Relaxed structures from a DFT study of B substituting for Si at the coincidence interface of B20 CoSi(001) with Ta-terminated WC-type TaN(0001)

They can include metastable forms and reference structures, such as a clean host or a free molecule. Learned potentials proposed many of the starting structures, and made any amorphous part.

A slab (BCo80N63Si79Ta84, net moment 0.3 μB), relaxed in r2SCAN with the first 74 atoms held:
307
Lattice="8.7644 0 0 -4.3822 17.5288 0 0 0 33.45" pbc="T T F"
N 7.292 2.448 13.733
N 1.429 2.474 13.706
N 4.379 2.505 13.719
N -0.018 4.941 13.67
N 2.913 4.954 13.697
N 5.825 4.983 13.695
N -1.473 7.415 13.727
N 1.437 7.44 13.696
N 0.001 9.927 13.716
N 5.828 0.007 13.765
N 4.38 7.473 13.751
N 2.921 9.933 13.775
N 5.842 9.959 13.778
N -1.463 12.439 13.833
N 1.44 12.474 13.785
N 0.008 15.025 13.794
N -1.473 17.503 13.765
N 4.363 17.49 13.776
N 4.381 12.469 13.867
N -2.93 14.991 13.857
N 2.909 14.967 13.851
Ta 2.89 1.722 15.095
Ta 7.297 4.138 15.067
Ta 2.886 6.648 15.109
Ta -1.422 9.074 15.103
Ta 0.023 1.628 15.238
Ta 1.437 4.118 15.25
Ta 4.364 4.226 15.189
Ta 0.008 6.552 15.202
Ta 2.894 11.606 15.223
Ta -1.439 14.159 15.224
Ta -0.01 16.723 15.237
Ta 2.881 16.682 15.194
Ta 5.803 1.726 15.277
Ta 5.821 6.644 15.283
Ta 1.441 9.048 15.258
Ta 4.381 9.159 15.267
Ta 0.008 11.543 15.253
Ta 1.414 14.095 15.29
Ta 5.857 11.592 15.386
Ta 4.412 14.145 15.418
Ta -2.922 16.674 15.365
Co 3.571 2.941 17.19
Co 7.95 3.071 17.195
Co 3.635 7.631 17.232
Co -0.873 7.708 17.216
Si 7.155 0.812 17.318
Si 2.756 5.24 17.264
Si 7.116 5.425 17.272
Si 2.671 0.666 17.35
Si 2.774 9.882 17.358
Si -1.777 9.964 17.398
Co 3.743 12.031 17.443
Co -0.918 12.128 17.419
Co -0.904 16.055 17.429
Co 3.705 16.214 17.409
Si 2.769 14.113 17.507
Si 1.381 12.011 17.594
Si -1.949 14.087 17.613
Si 1.373 16.198 17.593
Si 1.377 7.549 17.685
Si 1.378 2.992 17.815
Si 5.741 3.105 17.772
Co 0.522 5.383 17.993
Co 4.878 5.384 18.036
Si 5.742 7.591 17.963
Co 0.504 9.844 18.002
Co 4.888 0.867 18.053
Co 0.491 0.895 18.177
Co 0.541 14.1 18.211
Si -3.023 16.18 18.212
Co 4.858 9.792 18.264
Si 5.747 11.91 18.281
Co 4.791 14.097 18.467
Ta -0.011 1.605 6.521
Ta 2.911 1.606 6.519
Ta 5.832 1.606 6.52
Ta 1.45 4.12 6.5
Ta 4.372 4.12 6.501
Ta 7.293 4.12 6.5
Ta -0.01 6.638 6.503
Ta 2.912 6.638 6.505
Ta 5.832 6.639 6.506
Ta -1.471 9.15 6.527
Ta 1.452 9.15 6.526
Ta 4.373 9.15 6.531
Ta -0.01 16.633 6.549
Ta -0.009 11.65 6.553
Ta 2.914 11.65 6.557
Ta 5.833 11.65 6.559
Ta -1.471 14.141 6.567
Ta 1.452 14.141 6.565
Ta 4.373 14.141 6.571
Ta -2.932 16.632 6.553
Ta 2.912 16.632 6.551
N 1.449 2.449 7.983
N 4.372 2.449 7.983
N 7.293 2.448 7.983
N -0.011 4.961 7.968
N 2.911 4.962 7.969
N 5.832 4.963 7.97
N -1.471 7.473 7.981
N 1.451 7.473 7.98
N 4.373 7.474 7.984
N -0.009 9.979 8.008
N 2.914 9.98 8.012
N 5.833 9.98 8.014
N -1.471 12.477 8.037
N 1.453 12.477 8.035
N 4.374 12.478 8.041
N -2.932 14.971 8.042
N -0.01 14.971 8.037
N 2.914 14.971 8.04
N -1.472 17.47 8.013
N 1.451 17.47 8.013
N 4.372 17.469 8.015
Ta -0.011 1.618 9.41
Ta 2.91 1.619 9.406
Ta 5.832 1.619 9.409
Ta 1.45 4.126 9.386
Ta 4.371 4.127 9.386
Ta 7.293 4.126 9.384
Ta -0.01 6.635 9.389
Ta 2.912 6.636 9.391
Ta 5.832 6.636 9.394
Ta -1.47 9.142 9.415
Ta 1.452 9.142 9.416
Ta 4.373 9.143 9.423
Ta -0.009 11.644 9.446
Ta -2.932 16.642 9.449
Ta -0.01 16.644 9.441
Ta 2.912 16.643 9.445
Ta 2.914 11.645 9.453
Ta 5.834 11.645 9.458
Ta -1.471 14.144 9.464
Ta 1.452 14.144 9.46
Ta 4.374 14.143 9.473
N 7.291 2.449 10.849
N 1.445 2.458 10.848
N 4.374 2.459 10.848
N -0.008 4.959 10.83
N 2.909 4.96 10.833
N 5.829 4.967 10.833
N -1.474 7.462 10.847
N 1.449 7.468 10.844
N 4.375 7.471 10.854
N -0.005 9.97 10.874
N 2.915 9.971 10.885
N 5.831 9.977 10.888
N -1.473 12.474 10.918
N 1.454 12.477 10.909
N 4.378 12.478 10.93
N -2.933 14.976 10.931
N -0.009 14.978 10.913
N 2.916 14.972 10.923
N -1.475 17.476 10.885
N 1.45 17.483 10.885
N 4.374 17.475 10.892
Ta -0.015 1.62 12.31
Ta 2.909 1.627 12.287
Ta 5.83 1.631 12.315
Ta 1.448 4.129 12.283
Ta 4.371 4.137 12.278
Ta 7.288 4.126 12.259
Ta -0.012 6.624 12.279
Ta 2.912 6.63 12.274
Ta 5.829 6.634 12.3
Ta -1.472 9.128 12.297
Ta 1.456 9.131 12.315
Ta 4.377 9.137 12.333
Ta -0.007 11.636 12.345
Ta 2.91 16.648 12.345
Ta -0.01 16.66 12.341
Ta 2.917 11.637 12.357
Ta 5.835 11.64 12.387
Ta -1.467 14.144 12.375
Ta 1.453 14.145 12.37
Ta 4.375 14.142 12.411
Ta -2.934 16.648 12.371
Co 2.656 4.356 19.345
Co 7.029 4.379 19.32
Si 3.551 2.196 19.437
Si 7.91 2.225 19.433
Si 3.539 6.642 19.415
Si -0.824 6.658 19.397
Co -1.703 8.826 19.434
Co 2.615 8.779 19.384
Co 2.618 17.489 19.429
Si -0.8 11.049 19.539
Co -1.687 17.503 19.517
Si 3.517 11.028 19.581
Co 2.607 13.116 19.56
Si -0.815 15.351 19.624
Si 3.487 15.406 19.644
Co -1.707 13.165 19.661
Si 0.518 4.419 20.171
Si 4.903 4.428 20.19
Si 0.515 8.826 20.216
Si 0.509 0.046 20.339
Si 4.905 0.025 20.29
Co 1.41 2.175 20.324
Co 5.78 2.164 20.296
Co 1.405 6.556 20.287
Co 5.796 6.571 20.284
Si 4.911 8.812 20.311
Co 1.402 10.926 20.433
Si 0.519 13.178 20.377
Co 5.796 10.947 20.457
Si 4.898 13.183 20.495
Co -2.977 15.338 20.51
Co 1.388 15.304 20.483
Co 3.608 3.118 21.578
Co 7.963 3.119 21.557
Si 2.722 5.243 21.615
Si 7.1 5.247 21.603
Co -0.769 7.483 21.572
Co 3.594 7.476 21.592
Si 2.709 0.882 21.703
Si 7.077 0.884 21.693
Si -1.645 9.619 21.708
Si 2.713 9.598 21.714
Co -0.771 11.861 21.736
Co 3.559 11.852 21.729
Co -0.775 16.273 21.732
Co 3.564 16.286 21.721
Si -1.664 14.021 21.821
Si 2.702 14.009 21.802
Si 1.337 3.07 22.444
Si 5.73 3.063 22.453
Co 0.482 5.303 22.473
Co 4.854 5.288 22.501
Si 1.363 7.431 22.459
Si 5.737 7.412 22.469
Co 0.456 0.935 22.57
Co 4.849 0.928 22.569
Co 0.475 9.654 22.58
Co 4.852 9.653 22.586
Si 1.343 11.797 22.585
Si 5.729 11.802 22.588
Si -3.064 16.221 22.583
Si 1.336 16.216 22.579
Co 0.473 14.056 22.672
Co 4.837 14.055 22.666
Co 2.666 4.369 23.774
Co 7.059 4.391 23.77
Si -0.809 6.599 23.847
Co -1.723 8.712 23.819
Co 2.667 8.719 23.849
Co 2.643 0.003 23.861
Co 7.026 0.009 23.876
Si 3.536 2.249 23.885
Si 7.92 2.262 23.903
Si 3.573 6.591 23.884
Co -1.728 13.123 23.924
Co 2.638 13.122 23.924
Si -0.83 10.966 23.959
Si 3.546 10.96 23.971
Si -0.856 15.379 23.977
Si 3.534 15.389 23.982
Si 0.523 4.433 24.646
Si 0.507 0.081 24.748
Si 4.89 0.058 24.74
Co 1.397 2.238 24.701
Co 5.784 2.203 24.706
Si 4.956 4.412 24.686
Co 5.845 6.54 24.724
Co 1.437 6.569 24.697
Si 0.536 8.778 24.724
Si 4.93 8.786 24.727
Co 1.408 10.94 24.79
Co 5.799 10.943 24.766
Si 0.522 13.179 24.804
Si 4.905 13.184 24.794
Co 1.405 15.343 24.792
Co -2.989 15.364 24.795
B 7.308 5.359 25.783
Co 3.541 3.166 25.98
Co 7.818 3.272 26.006
Co -0.832 7.453 25.965
Co 3.583 7.472 26.01
Co -0.834 11.867 26.068
Co 3.546 11.878 26.067
Co -0.858 16.298 26.051
Co 3.526 16.312 26.065
Si 2.634 0.936 26.284
Si 7.013 0.936 26.309
Si 2.7 5.282 26.289
Si -1.697 9.623 26.278
Si 2.686 9.617 26.301
Si -1.706 14.041 26.317
Si 2.671 14.041 26.34
Co 0.4 5.347 26.732
Co 4.816 0.944 26.848
Co 0.443 1.021 26.843
Co 5.041 5.303 26.8
Si 5.639 3.054 26.908
Si 1.252 3.181 26.855
Si 1.32 7.472 26.887
Si 5.74 7.526 26.869
Co 0.489 9.671 26.861
Co 4.877 9.693 26.861
Si 1.314 11.877 26.943
Si 5.687 11.878 26.936
Co 0.48 14.099 26.914
Co 4.868 14.117 26.907
Si -3.094 16.323 26.926
Si 1.283 16.289 26.937

A slab (BCo80N63Si79Ta84, net moment 0.6 μB), relaxed in r2SCAN with the first 74 atoms held:
307
Lattice="8.7644 0 0 -4.3822 17.5288 0 0 0 33.45" pbc="T T F"
N 7.292 2.448 13.733
N 1.429 2.474 13.706
N 4.379 2.505 13.719
N -0.018 4.941 13.67
N 2.913 4.954 13.697
N 5.825 4.983 13.695
N -1.473 7.415 13.727
N 1.437 7.44 13.696
N 0.001 9.927 13.716
N 5.828 0.007 13.765
N 4.38 7.473 13.751
N 2.921 9.933 13.775
N 5.842 9.959 13.778
N -1.463 12.439 13.833
N 1.44 12.474 13.785
N 0.008 15.025 13.794
N -1.473 17.503 13.765
N 4.363 17.49 13.776
N 4.381 12.469 13.867
N -2.93 14.991 13.857
N 2.909 14.967 13.851
Ta 2.89 1.722 15.095
Ta 7.297 4.138 15.067
Ta 2.886 6.648 15.109
Ta -1.422 9.074 15.103
Ta 0.023 1.628 15.238
Ta 1.437 4.118 15.25
Ta 4.364 4.226 15.189
Ta 0.008 6.552 15.202
Ta 2.894 11.606 15.223
Ta -1.439 14.159 15.224
Ta -0.01 16.723 15.237
Ta 2.881 16.682 15.194
Ta 5.803 1.726 15.277
Ta 5.821 6.644 15.283
Ta 1.441 9.048 15.258
Ta 4.381 9.159 15.267
Ta 0.008 11.543 15.253
Ta 1.414 14.095 15.29
Ta 5.857 11.592 15.386
Ta 4.412 14.145 15.418
Ta -2.922 16.674 15.365
Co 3.571 2.941 17.19
Co 7.95 3.071 17.195
Co 3.635 7.631 17.232
Co -0.873 7.708 17.216
Si 7.155 0.812 17.318
Si 2.756 5.24 17.264
Si 7.116 5.425 17.272
Si 2.671 0.666 17.35
Si 2.774 9.882 17.358
Si -1.777 9.964 17.398
Co 3.743 12.031 17.443
Co -0.918 12.128 17.419
Co -0.904 16.055 17.429
Co 3.705 16.214 17.409
Si 2.769 14.113 17.507
Si 1.381 12.011 17.594
Si -1.949 14.087 17.613
Si 1.373 16.198 17.593
Si 1.377 7.549 17.685
Si 1.378 2.992 17.815
Si 5.741 3.105 17.772
Co 0.522 5.383 17.993
Co 4.878 5.384 18.036
Si 5.742 7.591 17.963
Co 0.504 9.844 18.002
Co 4.888 0.867 18.053
Co 0.491 0.895 18.177
Co 0.541 14.1 18.211
Si -3.023 16.18 18.212
Co 4.858 9.792 18.264
Si 5.747 11.91 18.281
Co 4.791 14.097 18.467
Ta -0.011 1.605 6.521
Ta 2.911 1.606 6.519
Ta 5.832 1.606 6.52
Ta 1.45 4.12 6.5
Ta 4.372 4.12 6.501
Ta 7.293 4.12 6.5
Ta -0.01 6.638 6.503
Ta 2.912 6.638 6.505
Ta 5.832 6.639 6.506
Ta 1.452 9.15 6.526
Ta -1.471 9.15 6.527
Ta 4.373 9.15 6.531
Ta -0.01 16.633 6.549
Ta -0.009 11.65 6.553
Ta 2.914 11.65 6.557
Ta 5.833 11.65 6.559
Ta -1.471 14.141 6.567
Ta 1.452 14.141 6.565
Ta 4.373 14.141 6.571
Ta -2.932 16.632 6.553
Ta 2.912 16.632 6.551
N 1.449 2.449 7.983
N 4.372 2.449 7.983
N 7.293 2.448 7.983
N -0.011 4.961 7.968
N 2.911 4.962 7.969
N 5.832 4.962 7.97
N -1.471 7.473 7.981
N 1.451 7.473 7.98
N 4.373 7.474 7.984
N -0.009 9.979 8.008
N 2.914 9.98 8.012
N 5.833 9.98 8.014
N -1.471 12.477 8.037
N 1.453 12.477 8.035
N 4.374 12.478 8.041
N -2.932 14.971 8.042
N -0.01 14.971 8.037
N 2.914 14.971 8.04
N -1.472 17.47 8.013
N 1.451 17.47 8.013
N 4.372 17.469 8.015
Ta -0.011 1.618 9.41
Ta 2.91 1.619 9.406
Ta 5.832 1.619 9.409
Ta 1.45 4.126 9.386
Ta 4.371 4.127 9.386
Ta 7.293 4.126 9.384
Ta -0.01 6.635 9.389
Ta 2.912 6.636 9.391
Ta 5.832 6.636 9.394
Ta -1.47 9.142 9.415
Ta 1.452 9.142 9.416
Ta 4.373 9.143 9.423
Ta -0.009 11.644 9.446
Ta -2.932 16.642 9.449
Ta -0.01 16.644 9.441
Ta 2.912 16.643 9.445
Ta 2.914 11.645 9.453
Ta 5.834 11.645 9.458
Ta -1.471 14.144 9.465
Ta 1.452 14.144 9.46
Ta 4.374 14.143 9.473
N 7.291 2.449 10.849
N 1.445 2.458 10.848
N 4.374 2.459 10.848
N -0.008 4.959 10.83
N 2.909 4.96 10.833
N 5.829 4.967 10.833
N -1.474 7.462 10.847
N 1.449 7.468 10.844
N 4.375 7.471 10.854
N -0.005 9.97 10.874
N 2.915 9.971 10.885
N 5.831 9.977 10.888
N -1.473 12.474 10.918
N 1.453 12.477 10.909
N 4.378 12.478 10.93
N -2.933 14.976 10.931
N -0.009 14.978 10.913
N 2.916 14.972 10.923
N -1.475 17.475 10.885
N 1.45 17.483 10.885
N 4.374 17.475 10.892
Ta -0.015 1.62 12.31
Ta 2.909 1.627 12.287
Ta 5.83 1.631 12.315
Ta 1.448 4.129 12.283
Ta 4.371 4.137 12.278
Ta 7.288 4.126 12.259
Ta -0.012 6.624 12.279
Ta 2.912 6.63 12.274
Ta 5.829 6.634 12.3
Ta -1.472 9.127 12.297
Ta 1.456 9.131 12.315
Ta 4.377 9.137 12.333
Ta -0.007 11.636 12.345
Ta 2.91 16.648 12.345
Ta -0.01 16.66 12.341
Ta 2.917 11.637 12.357
Ta 5.835 11.64 12.387
Ta -1.467 14.144 12.375
Ta 1.453 14.145 12.37
Ta 4.375 14.142 12.411
Ta -2.934 16.648 12.371
Co 2.651 4.358 19.348
Co 7.025 4.379 19.322
Si 3.55 2.197 19.439
Si 7.909 2.225 19.434
Si 3.533 6.639 19.414
Si -0.828 6.656 19.398
Co -1.701 8.826 19.433
Co 2.612 8.776 19.384
Co 2.619 17.487 19.428
Si -0.796 11.052 19.538
Co -1.686 17.503 19.517
Si 3.517 11.028 19.579
Co 2.609 13.116 19.56
Si -0.813 15.351 19.624
Si 3.488 15.405 19.644
Co -1.704 13.165 19.66
Si 0.512 4.416 20.174
Si 4.899 4.429 20.195
Si 0.512 8.827 20.215
Si 0.51 0.043 20.337
Si 4.906 0.024 20.29
Co 1.407 2.175 20.325
Co 5.781 2.165 20.297
Co 1.392 6.55 20.295
Co 5.795 6.571 20.284
Si 4.911 8.813 20.307
Co 1.402 10.927 20.433
Si 0.522 13.176 20.377
Co 5.803 10.951 20.452
Si 4.902 13.184 20.494
Co -2.975 15.335 20.509
Co 1.391 15.301 20.485
Co 3.6 3.119 21.579
Co 7.958 3.121 21.564
Si 2.712 5.244 21.622
Si 7.089 5.247 21.614
Co -0.77 7.485 21.58
Co 3.586 7.475 21.581
Si 2.71 0.88 21.703
Si 7.076 0.879 21.69
Si -1.639 9.624 21.704
Si 2.714 9.598 21.702
Co -0.764 11.865 21.742
Co 3.565 11.85 21.722
Co -0.774 16.27 21.732
Co 3.567 16.28 21.721
Si -1.659 14.021 21.823
Si 2.705 14.005 21.804
Si 1.332 3.063 22.448
Si 5.719 3.066 22.452
Co 0.463 5.302 22.494
Co 4.846 5.303 22.505
Si 1.355 7.429 22.466
Si 5.73 7.426 22.46
Co 0.458 0.923 22.566
Co 4.849 0.928 22.567
Co 0.472 9.647 22.582
Co 4.865 9.665 22.567
Si 1.35 11.784 22.595
Si 5.743 11.803 22.586
Si -3.057 16.214 22.583
Si 1.336 16.216 22.577
Co 0.475 14.048 22.675
Co 4.846 14.047 22.669
Co 2.643 4.37 23.778
Co 7.027 4.374 23.778
Co -1.715 8.722 23.815
Co 2.678 8.747 23.837
Co 2.651 -0.001 23.864
Co 7.031 0.004 23.872
Si 7.912 2.245 23.878
Si 3.537 2.25 23.884
Si -0.837 6.597 23.879
Si 3.547 6.613 23.893
Si 3.565 10.966 23.946
Co -1.718 13.115 23.93
Co 2.643 13.114 23.925
Si -0.808 10.961 23.975
Si -0.846 15.379 23.982
Si 3.54 15.381 23.976
Si 0.515 0.061 24.744
Si 4.899 0.074 24.745
Co 1.401 2.211 24.706
Co 5.78 2.222 24.71
Si 0.515 4.421 24.67
Si 4.903 4.445 24.679
Co 1.407 6.559 24.693
Co 5.784 6.595 24.695
Si 0.577 8.771 24.734
Si 4.913 8.791 24.7
Co 1.455 10.914 24.82
Co 5.822 10.937 24.777
Si 0.532 13.177 24.802
Si 4.905 13.168 24.798
Co -2.978 15.348 24.796
Co 1.411 15.351 24.784
B 2.941 9.701 25.826
Co 7.907 3.145 25.975
Co 3.533 3.162 25.98
Co -0.839 7.518 25.994
Co 3.456 7.606 26.023
Co 3.546 11.829 26.048
Co -0.813 11.855 26.084
Co -0.838 16.303 26.055
Co 3.539 16.295 26.058
Si 7.021 5.287 26.25
Si 2.667 0.93 26.283
Si 7.048 0.924 26.273
Si 2.636 5.29 26.278
Si -1.703 14.038 26.339
Si 2.682 14.042 26.317
Si -1.68 9.638 26.353
Co 0.439 5.297 26.806
Co 4.831 5.368 26.806
Co 4.781 9.703 26.794
Co 0.479 0.973 26.856
Co 4.862 0.994 26.855
Si 1.289 3.135 26.863
Si 5.672 3.165 26.865
Si 1.268 7.403 26.913
Si 5.646 7.521 26.877
Co 0.648 9.663 26.857
Si 1.347 11.942 26.926
Co 0.488 14.119 26.893
Co 4.869 14.088 26.905
Si -3.078 16.291 26.931
Si 1.304 16.309 26.929
Si 5.694 11.861 26.952
